Relaxed structures from a DFT study of CF3CHO adsorbed on Ru(0001)

They can include metastable forms and reference structures, such as a clean host or a free molecule. Learned potentials proposed many of the starting structures, and made any amorphous part.

A slab (C2F3HORu64), relaxed in rev-vdW-DF2 with the first 32 atoms held:
71
Lattice="10.8425 0 0 -5.4212 9.3898 0 0 0 25" pbc="T T F"
Ru 0 1.565 6
Ru 2.711 1.565 6
Ru 5.421 1.565 6
Ru 8.132 1.565 6
Ru -1.355 3.912 6
Ru 1.355 3.912 6
Ru 4.066 3.912 6
Ru 6.777 3.912 6
Ru -2.711 6.26 6
Ru 0 6.26 6
Ru 2.711 6.26 6
Ru 5.421 6.26 6
Ru -4.066 8.607 6
Ru -1.355 8.607 6
Ru 1.355 8.607 6
Ru 4.066 8.607 6
Ru 1.355 0.783 8.138
Ru 4.066 0.783 8.138
Ru 6.777 0.783 8.138
Ru 9.487 0.783 8.138
Ru 0 3.13 8.138
Ru 2.711 3.13 8.138
Ru 5.421 3.13 8.138
Ru 8.132 3.13 8.138
Ru -1.355 5.477 8.138
Ru 1.355 5.477 8.138
Ru 4.066 5.477 8.138
Ru 6.777 5.477 8.138
Ru -2.711 7.825 8.138
Ru 0 7.825 8.138
Ru 2.711 7.825 8.138
Ru 5.421 7.825 8.138
Ru 6.788 3.906 10.248
Ru 0.005 1.564 10.265
Ru 2.718 1.562 10.269
Ru 5.421 1.566 10.276
Ru 8.138 1.555 10.253
Ru -1.345 3.911 10.261
Ru 1.363 3.91 10.272
Ru 4.072 3.899 10.275
Ru -2.71 6.263 10.276
Ru 0.012 6.26 10.277
Ru 2.71 6.257 10.276
Ru 5.436 6.262 10.275
Ru -4.058 8.603 10.269
Ru -1.352 8.605 10.274
Ru 1.358 8.599 10.272
Ru 4.074 8.601 10.271
Ru 6.777 0.747 12.32
Ru 1.354 0.786 12.334
Ru 4.068 0.784 12.334
Ru 9.497 0.774 12.325
Ru 0.019 3.116 12.328
Ru 2.697 3.124 12.334
Ru -1.333 5.49 12.336
Ru 1.359 5.475 12.332
Ru 4.03 5.497 12.317
Ru -2.716 7.838 12.329
Ru 0.002 7.836 12.334
Ru 2.71 7.834 12.332
Ru 5.42 7.838 12.332
Ru 8.164 3.105 12.358
Ru 5.431 3.166 12.372
Ru 6.747 5.46 12.365
O 6.284 4.239 14.063
C 7.456 3.491 14.335
H 7.19 2.538 14.827
F -1.881 5.363 14.803
C 8.38 4.2 15.308
F -1.443 3.389 15.663
F 7.746 4.591 16.434

A slab (C2F3HORu64), relaxed in rev-vdW-DF2 with the first 32 atoms held:
71
Lattice="10.8425 0 0 -5.4212 9.3898 0 0 0 25" pbc="T T F"
Ru 0 1.565 6
Ru 2.711 1.565 6
Ru 5.421 1.565 6
Ru 8.132 1.565 6
Ru -1.355 3.912 6
Ru 1.355 3.912 6
Ru 4.066 3.912 6
Ru 6.777 3.912 6
Ru -2.711 6.26 6
Ru 0 6.26 6
Ru 2.711 6.26 6
Ru 5.421 6.26 6
Ru -4.066 8.607 6
Ru -1.355 8.607 6
Ru 1.355 8.607 6
Ru 4.066 8.607 6
Ru 1.355 0.783 8.138
Ru 4.066 0.783 8.138
Ru 6.777 0.783 8.138
Ru 9.487 0.783 8.138
Ru 0 3.13 8.138
Ru 2.711 3.13 8.138
Ru 5.421 3.13 8.138
Ru 8.132 3.13 8.138
Ru -1.355 5.477 8.138
Ru 1.355 5.477 8.138
Ru 4.066 5.477 8.138
Ru 6.777 5.477 8.138
Ru -2.711 7.825 8.138
Ru 0 7.825 8.138
Ru 2.711 7.825 8.138
Ru 5.421 7.825 8.138
Ru 0.011 1.559 10.248
Ru 2.72 1.564 10.261
Ru 5.429 1.563 10.272
Ru 8.138 1.552 10.275
Ru -1.341 3.915 10.275
Ru 1.356 3.916 10.276
Ru 4.078 3.913 10.277
Ru 6.776 3.91 10.276
Ru -2.703 6.254 10.271
Ru 0.008 6.256 10.269
Ru 2.714 6.258 10.274
Ru 5.424 6.252 10.272
Ru -4.06 8.598 10.253
Ru -1.351 8.607 10.266
Ru 1.363 8.605 10.269
Ru 4.066 8.608 10.276
Ru 4.085 0.769 12.328
Ru 6.763 0.777 12.334
Ru 2.734 3.144 12.335
Ru 5.424 3.128 12.332
Ru 8.096 3.15 12.317
Ru -1.357 5.491 12.332
Ru 1.35 5.491 12.329
Ru 4.068 5.488 12.334
Ru 6.775 5.486 12.332
Ru -2.701 7.817 12.325
Ru -0.002 7.828 12.334
Ru 2.713 7.827 12.334
Ru 5.422 7.79 12.32
Ru 1.387 0.759 12.359
Ru 9.497 0.818 12.372
Ru -0.03 3.113 12.365
O -0.494 1.893 14.064
C 0.678 1.146 14.336
H 0.412 0.193 14.829
F 2.171 3.025 14.807
C 1.601 1.857 15.309
F 2.627 1.053 15.661
F 0.966 2.239 16.439

A slab (C2F3HORu64), relaxed in rev-vdW-DF2 with the first 32 atoms held:
71
Lattice="10.8425 0 0 -5.4212 9.3898 0 0 0 25" pbc="T T F"
Ru 0 1.565 6
Ru 2.711 1.565 6
Ru 5.421 1.565 6
Ru 8.132 1.565 6
Ru -1.355 3.912 6
Ru 1.355 3.912 6
Ru 4.066 3.912 6
Ru 6.777 3.912 6
Ru -2.711 6.26 6
Ru 0 6.26 6
Ru 2.711 6.26 6
Ru 5.421 6.26 6
Ru -4.066 8.607 6
Ru -1.355 8.607 6
Ru 1.355 8.607 6
Ru 4.066 8.607 6
Ru 1.355 0.783 8.138
Ru 4.066 0.783 8.138
Ru 6.777 0.783 8.138
Ru 9.487 0.783 8.138
Ru 0 3.13 8.138
Ru 2.711 3.13 8.138
Ru 5.421 3.13 8.138
Ru 8.132 3.13 8.138
Ru -1.355 5.477 8.138
Ru 1.355 5.477 8.138
Ru 4.066 5.477 8.138
Ru 6.777 5.477 8.138
Ru -2.711 7.825 8.138
Ru 0 7.825 8.138
Ru 2.711 7.825 8.138
Ru 5.421 7.825 8.138
Ru 2.717 1.566 10.248
Ru 0.007 1.565 10.283
Ru 5.421 1.559 10.276
Ru 8.148 1.564 10.273
Ru -1.348 3.91 10.272
Ru 1.367 3.911 10.276
Ru 4.073 3.906 10.265
Ru 6.786 3.91 10.269
Ru -2.709 6.255 10.262
Ru 0.012 6.254 10.275
Ru 2.716 6.26 10.269
Ru 5.431 6.253 10.264
Ru -4.055 8.6 10.271
Ru -1.358 8.608 10.256
Ru 1.37 8.604 10.27
Ru 4.073 8.603 10.272
Ru 1.333 0.785 12.327
Ru 6.815 0.808 12.328
Ru 9.501 0.78 12.333
Ru 0.002 3.15 12.335
Ru 2.722 3.126 12.326
Ru 5.425 3.144 12.329
Ru 8.142 3.135 12.329
Ru -1.35 5.444 12.323
Ru 1.372 5.465 12.335
Ru 4.066 5.476 12.332
Ru 6.777 5.467 12.327
Ru 2.736 7.821 12.33
Ru 5.4 7.813 12.327
Ru 4.119 0.779 12.375
Ru -2.731 7.825 12.375
Ru 0.008 7.834 12.357
C -1.031 8.908 14.135
H -0.241 7.978 14.175
O -2.304 8.465 14.266
F 6.176 0.679 15.21
C 4.876 0.295 15.37
F 4.138 1.398 15.602
F -0.597 8.918 16.483

A slab (C2F3HORu64), relaxed in rev-vdW-DF2 with the first 32 atoms held:
71
Lattice="10.8425 0 0 -5.4212 9.3898 0 0 0 25" pbc="T T F"
Ru 0 1.565 6
Ru 2.711 1.565 6
Ru 5.421 1.565 6
Ru 8.132 1.565 6
Ru -1.355 3.912 6
Ru 1.355 3.912 6
Ru 4.066 3.912 6
Ru 6.777 3.912 6
Ru -2.711 6.26 6
Ru 0 6.26 6
Ru 2.711 6.26 6
Ru 5.421 6.26 6
Ru -4.066 8.607 6
Ru -1.355 8.607 6
Ru 1.355 8.607 6
Ru 4.066 8.607 6
Ru 1.355 0.783 8.138
Ru 4.066 0.783 8.138
Ru 6.777 0.783 8.138
Ru 9.487 0.783 8.138
Ru 0 3.13 8.138
Ru 2.711 3.13 8.138
Ru 5.421 3.13 8.138
Ru 8.132 3.13 8.138
Ru -1.355 5.477 8.138
Ru 1.355 5.477 8.138
Ru 4.066 5.477 8.138
Ru 6.777 5.477 8.138
Ru -2.711 7.825 8.138
Ru 0 7.825 8.138
Ru 2.711 7.825 8.138
Ru 5.421 7.825 8.138
Ru -1.349 8.603 10.25
Ru 0.009 1.564 10.261
Ru 2.713 1.561 10.271
Ru 5.431 1.559 10.28
Ru 8.138 1.56 10.274
Ru -1.347 3.905 10.269
Ru 1.359 3.908 10.263
Ru 4.072 3.908 10.273
Ru 6.781 3.9 10.272
Ru 5.424 6.249 10.27
Ru -2.705 6.262 10.275
Ru 0.004 6.257 10.267
Ru 2.72 6.255 10.268
Ru -4.052 8.609 10.256
Ru 1.365 8.599 10.276
Ru 4.066 8.599 10.272
Ru 4.09 0.801 12.326
Ru 6.796 0.772 12.335
Ru 9.462 0.79 12.324
Ru -0.003 3.134 12.326
Ru 5.421 3.121 12.332
Ru 8.14 3.121 12.328
Ru 2.716 3.153 12.326
Ru 6.78 5.43 12.329
Ru -1.339 5.47 12.328
Ru 1.356 5.478 12.333
Ru 4.055 5.458 12.33
Ru -0.007 7.818 12.324
Ru 2.696 7.818 12.335
Ru 1.377 0.804 12.377
Ru -2.735 7.779 12.378
Ru 5.428 7.815 12.356
C -3.964 8.177 14.135
H 5.677 7.958 14.171
O 1.705 0.112 14.267
F 6.982 6.05 15.212
C -3.545 7.368 15.373
F -2.223 7.457 15.617
F -4.194 7.797 16.481

A slab (C2F3HORu64), relaxed in rev-vdW-DF2 with the first 32 atoms held:
71
Lattice="10.8425 0 0 -5.4212 9.3898 0 0 0 25" pbc="T T F"
Ru 0 1.565 6
Ru 2.711 1.565 6
Ru 5.421 1.565 6
Ru 8.132 1.565 6
Ru -1.355 3.912 6
Ru 1.355 3.912 6
Ru 4.066 3.912 6
Ru 6.777 3.912 6
Ru -2.711 6.26 6
Ru 0 6.26 6
Ru 2.711 6.26 6
Ru 5.421 6.26 6
Ru -4.066 8.607 6
Ru -1.355 8.607 6
Ru 1.355 8.607 6
Ru 4.066 8.607 6
Ru 1.355 0.783 8.138
Ru 4.066 0.783 8.138
Ru 6.777 0.783 8.138
Ru 9.487 0.783 8.138
Ru 0 3.13 8.138
Ru 2.711 3.13 8.138
Ru 5.421 3.13 8.138
Ru 8.132 3.13 8.138
Ru -1.355 5.477 8.138
Ru 1.355 5.477 8.138
Ru 4.066 5.477 8.138
Ru 6.777 5.477 8.138
Ru -2.711 7.825 8.138
Ru 0 7.825 8.138
Ru 2.711 7.825 8.138
Ru 5.421 7.825 8.138
Ru 2.716 1.567 10.249
Ru 0.004 1.553 10.274
Ru 5.424 1.556 10.276
Ru 8.14 1.558 10.272
Ru -1.358 3.911 10.278
Ru 1.361 3.912 10.26
Ru 4.076 3.914 10.251
Ru 6.79 3.906 10.272
Ru -2.701 6.25 10.274
Ru 0.006 6.255 10.271
Ru 2.716 6.254 10.265
Ru 5.429 6.257 10.269
Ru -4.067 8.608 10.274
Ru -1.343 8.607 10.274
Ru 1.359 8.603 10.269
Ru 4.073 8.604 10.269
Ru 6.777 0.777 12.332
Ru 9.482 0.764 12.327
Ru -0.017 3.137 12.336
Ru 5.452 3.144 12.32
Ru 8.122 3.119 12.334
Ru -1.353 5.475 12.331
Ru 1.36 5.497 12.328
Ru 4.071 5.485 12.325
Ru 6.776 5.465 12.33
Ru -2.71 7.774 12.316
Ru 0.012 7.812 12.333
Ru 2.709 7.822 12.334
Ru 5.414 7.812 12.332
Ru 1.384 0.759 12.365
Ru 4.035 0.765 12.373
Ru 2.721 3.167 12.359
O 2.68 0.964 14.059
C 2.737 2.354 14.331
H 3.696 2.599 14.824
F 0.363 2.726 14.799
C 1.66 2.795 15.307
F 1.855 4.078 15.677
F 1.633 2.038 16.425
